Relaxed surfaces of Mg2Hf5O12 (P1)

Miller indices refer to the conventional cell with roughly a = 6.0 Å, b = 6.2 Å, c = 6.1 Å, alpha = 100.1°, beta = 99.2°, gamma = 99.0°. A slab's termination, or an adsorbate's site, needn't be the most stable one. Unless it was free, the lattice is the bulk crystal's, which may come from another functional.

A (10-2) slab (20 Hf, 8 Mg and 48 O atoms), relaxed in r2SCAN with the first 35 atoms held:
76
Lattice="6.1633 0 0 2.9595 12.2721 0 0 0 25.4679" pbc="T T F"
O 1.928 7.245 10.582
O 8.13 10.315 10.583
O 5.248 2.037 10.661
O 5.378 5.068 10.712
O 1.903 3.633 10.884
Hf 4.149 7.052 11.126
Hf 3.963 3.507 11.2
Hf 7.317 5.534 11.33
Hf 4.425 0.026 11.352
Mg 1.065 1.81 11.359
Mg 7.061 8.805 11.446
Hf 3.972 10.346 11.393
O 3.223 12.259 11.848
O 3.101 1.534 11.939
O 5.854 10.915 11.912
O 3.192 5.56 12.147
O 5.974 7.053 12.225
O 3.534 8.587 12.26
O 4.313 3.527 13.208
O 0.981 2.015 13.436
O 7.183 5.085 13.437
O 7.26 9.078 13.515
O 7.39 12.11 13.565
O 3.915 10.675 13.738
Hf 3.201 1.821 13.979
Hf 5.975 10.549 14.054
Hf 0.207 0.303 14.184
Hf 3.025 5.115 14.247
Hf 6.437 7.068 14.206
Mg 3.077 8.851 14.213
Mg 6.113 3.574 14.3
O 2.276 7.028 14.701
O 4.907 5.684 14.766
O 5.113 8.576 14.793
O 2.245 0.329 15.001
O 3.245 12.015 7.397
O 2.876 1.798 7.458
O 6.282 10.288 7.796
O 6.146 3.386 7.882
O 6.196 7.18 7.867
O 2.963 8.887 7.956
Hf 5.121 12.262 8.187
Hf 4.996 8.754 8.373
Mg 4.805 1.971 8.52
Hf 8.335 10.734 8.486
Hf 5.485 5.239 8.613
Mg 2.014 7.131 8.589
Hf 1.867 3.14 8.659
O 3.822 3.815 9.022
O 1.294 5.246 9.048
O 4.007 6.691 9.056
O 4.15 0.089 9.226
O 4.191 10.799 9.383
O 1.493 1.363 9.5
O 5.293 8.695 10.317
O 5.024 1.884 15.07
O 2.568 3.337 15.067
O 6.351 10.574 16.035
O 3.015 9.13 16.184
O 3.01 12.121 16.203
O 6.347 3.911 16.381
O 6.472 6.808 16.389
O 2.87 5.398 16.475
Hf 4.91 5.339 16.834
Hf 2.263 7.455 16.878
Mg 2.153 3.505 16.995
Hf 5.304 8.888 16.971
Mg 8.121 10.607 17.022
Hf 5.386 1.937 17.055
Hf 5.081 12.219 17.066
O 3.968 0.574 17.606
O 1.208 1.741 17.627
O 4.183 3.506 17.648
O 4.208 7.218 17.688
O 7.172 8.793 17.84
O 4.594 10.51 17.951

A (111) slab (20 Hf, 8 Mg and 48 O atoms), relaxed in r2SCAN with the first 32 atoms held:
76
Lattice="9.2197 0 0 4.4993 8.1129 0 0 0 25.6799" pbc="T T F"
O 8.099 3.924 10.827
O 8.427 7.182 10.819
O 10.975 5.135 10.897
Hf 10.548 7.154 11.217
Mg 0 0 11.328
Hf 9.96 3.279 11.348
Mg 7.079 5.714 11.267
Hf 6.764 2.319 11.445
Hf 3.161 0.986 11.464
Hf 3.88 4.852 11.477
O 2.866 2.983 11.705
O 5.274 0.986 11.878
O 5.72 4.113 11.932
O 8.553 1.772 12.313
O 12.6 6.684 12.281
O 6.209 8.082 12.408
O 9.899 3.681 13.333
O 7.29 5.799 13.314
O 10.247 6.908 13.271
O 3.521 1.257 13.713
O 3.849 4.514 13.705
O 6.397 2.468 13.782
Hf 5.97 4.486 14.103
Hf 5.382 0.612 14.234
Mg 2.501 3.047 14.153
Mg 9.141 5.445 14.213
Hf 12.303 6.431 14.349
Hf 6.685 7.765 14.331
Hf 8.522 2.184 14.362
O 7.508 0.316 14.591
O 1.143 1.445 14.818
O 5.196 6.432 14.763
O 5.17 0.678 7.615
O 2.57 3.147 7.575
O 5.902 4.169 7.611
O 8.507 1.793 7.924
O 12.704 6.464 7.864
O 6.287 7.872 7.958
Mg 7.075 0.206 8.309
Mg 4.602 2.617 8.257
Hf 1.314 1.762 8.376
Hf 5.395 5.982 8.412
Hf 7.671 3.617 8.628
Hf 11.454 4.952 8.633
Hf 8.442 7.619 8.632
O 7.601 5.689 8.651
O 9.82 3.718 9.029
O 10.308 6.708 9.036
O 3.413 1.308 9.449
O 3.934 4.385 9.48
O 6.258 2.566 9.55
O 7.372 0.327 10.424
O 1.074 1.477 10.392
O 5.313 6.327 10.411
O 8.009 4.015 15.188
O 8.446 7.184 15.224
O 10.859 5.421 15.324
O 5.632 4.212 16.121
O 5.259 0.974 16.223
O 2.771 3.168 16.178
O 8.601 1.832 16.562
O 12.614 6.842 16.598
O 6.25 7.872 16.641
Hf 1.511 1.871 16.923
Mg 7.078 0.568 16.993
Hf 5.256 5.982 16.977
Hf 7.804 3.731 17.246
Hf 8.394 7.616 17.233
Mg 4.619 2.76 17.316
Hf 11.308 5.205 17.266
O 7.305 5.745 17.674
O 9.883 3.722 17.778
O 10.14 6.791 17.838
O 3.234 1.275 18.003
O 6.55 2.524 18.05
O 3.951 4.839 18.066

A (02-1) slab (20 Hf, 8 Mg and 48 O atoms), relaxed in r2SCAN with the first 36 atoms held:
76
Lattice="6.0332 0 0 2.8926 12.3015 0 0 0 25.7327" pbc="T T F"
O 1.715 7.165 10.576
O 7.808 10.26 10.604
O 5.065 2.069 10.737
O 5.153 5.135 10.713
O 1.787 3.615 10.778
Hf 3.914 6.968 11.143
Hf 3.745 3.598 11.278
Mg 0.968 1.792 11.387
Hf 3.793 10.364 11.413
Mg 7.038 5.397 11.451
Hf 7.125 12.275 11.461
Hf 6.93 8.713 11.597
O 3.095 12.234 11.604
O 2.906 1.516 11.999
O 5.719 10.733 11.992
O 3.062 5.477 12.235
O 3.092 8.583 12.185
O 5.619 7.181 12.416
O 4.161 3.425 13.317
O 0.753 1.911 13.485
O 6.845 5.006 13.512
O 6.995 9.117 13.645
O 7.083 12.182 13.621
O 3.717 10.662 13.687
Hf 2.951 1.714 14.052
Hf 5.676 10.646 14.186
Hf 2.83 5.11 14.322
Mg 2.899 8.84 14.295
Mg 0.042 0.143 14.359
Hf 6.162 7.021 14.369
Hf 5.968 3.459 14.505
O 2.132 6.98 14.512
O 4.757 5.479 14.901
O 4.836 8.563 14.908
O 2.1 0.223 15.144
O 2.13 3.329 15.093
O 3.021 1.715 7.609
O 5.933 0.087 7.686
O 5.857 10.442 7.656
O 5.946 3.312 7.83
O 5.94 7.25 7.927
O 2.821 8.906 7.983
Hf 4.854 12.226 8.252
Hf 4.755 8.872 8.397
Mg 1.889 7.153 8.546
Mg 7.895 10.658 8.456
Hf 4.96 1.658 8.599
Hf 1.863 3.217 8.649
Hf 5.335 5.288 8.637
O 1.304 5.21 8.666
O 3.796 3.741 9.096
O 3.814 6.657 9.126
O 1.143 1.485 9.4
O 3.745 0.087 9.475
O 4.107 10.802 9.462
O 5.123 8.649 10.412
O 4.632 1.984 15.359
O 6.082 10.545 16.232
O 2.631 9.059 16.266
O 8.742 12.131 16.395
O 2.687 5.348 16.494
O 6.188 6.919 16.543
O 6.103 3.891 16.554
Mg 2.095 7.244 16.931
Hf 4.621 5.363 17.016
Mg 2.004 3.482 17.11
Hf 5.033 8.747 17.093
Hf 4.764 12.179 17.164
Hf 5.068 1.815 17.284
Hf 7.912 10.456 17.357
O 1.059 1.694 17.74
O 3.936 3.464 17.83
O 3.971 7.164 17.833
O 3.737 0.388 17.9
O 3.977 10.493 18.014
O 6.7 9.065 18.203

A (2-10) slab (20 Hf, 8 Mg and 48 O atoms), relaxed in r2SCAN with the first 35 atoms held:
76
Lattice="6.0819 0 0 2.9689 12.4619 0 0 0 25.3816" pbc="T T F"
O 0.226 0.202 10.454
O 5.88 7.643 10.604
O 5.943 10.522 10.718
O 3.23 9.008 10.759
Hf 7 12.446 11.029
Hf 7.294 8.942 11.183
Hf 3.998 10.907 11.176
Hf 4.264 3.428 11.341
Mg 4.049 7.105 11.274
Mg 7.041 5.247 11.364
Hf 1.091 1.801 11.514
O 4.983 5.275 11.763
O 2.314 3.711 11.858
O 2.054 6.919 11.863
O 4.884 1.576 12.082
O 8.059 10.993 12.092
O 2.211 0.077 12.186
O 6.948 8.842 13.196
O 4.153 10.257 13.207
O 4.274 7.306 13.302
O 0.877 2.285 13.452
O 4.31 3.649 13.607
O 7.022 5.164 13.565
Hf 1.997 7.087 13.877
Hf 2.292 3.584 14.031
Hf 5.077 5.549 14.024
Mg 5.128 1.746 14.122
Hf 8.312 10.531 14.189
Mg 5.007 12.351 14.212
Hf 5.139 8.905 14.362
O 2.95 12.378 14.611
O 3.133 1.56 14.711
O 6.362 10.815 14.705
O 3.056 5.635 14.94
O 2.85 8.68 14.93
O 2.005 7.11 7.54
O 5.147 5.457 7.59
O 1.772 0.664 7.708
O 1.92 3.559 7.71
O 5.042 8.641 7.722
O 5.111 2.08 7.764
Hf 2.941 5.39 8.244
Hf 3.117 1.84 8.315
Mg 0.04 0.117 8.442
Hf 6.003 3.788 8.392
Hf 6.161 7.191 8.574
Hf 3.219 8.666 8.624
Mg 5.848 10.538 8.614
O 3.815 10.662 8.937
O 7.324 9.087 9.001
O 7.07 12.246 8.982
O 3.958 3.953 9.358
O 7.226 5.446 9.36
O 3.816 6.852 9.352
O 2.885 1.716 10.32
O 6.198 3.144 10.344
O 6.269 7.22 15.058
O 1.998 3.481 16.044
O 5.274 4.857 15.956
O 5.311 2.028 16.073
O 4.94 9.332 16.347
O 8.491 10.745 16.38
O 4.998 12.239 16.473
Hf 6.137 0.311 16.709
Hf 3.095 1.713 16.777
Hf 6.493 10.689 16.843
Mg 2.991 8.754 16.94
Hf 3.188 5.158 17.008
Mg 5.862 7.463 17.068
Hf 6.207 3.637 17.212
O 3.91 6.958 17.438
O 4.26 0.137 17.617
O 7.148 8.92 17.605
O 1.171 1.81 17.763
O 4.108 3.5 17.848
O 1.301 5.215 17.791
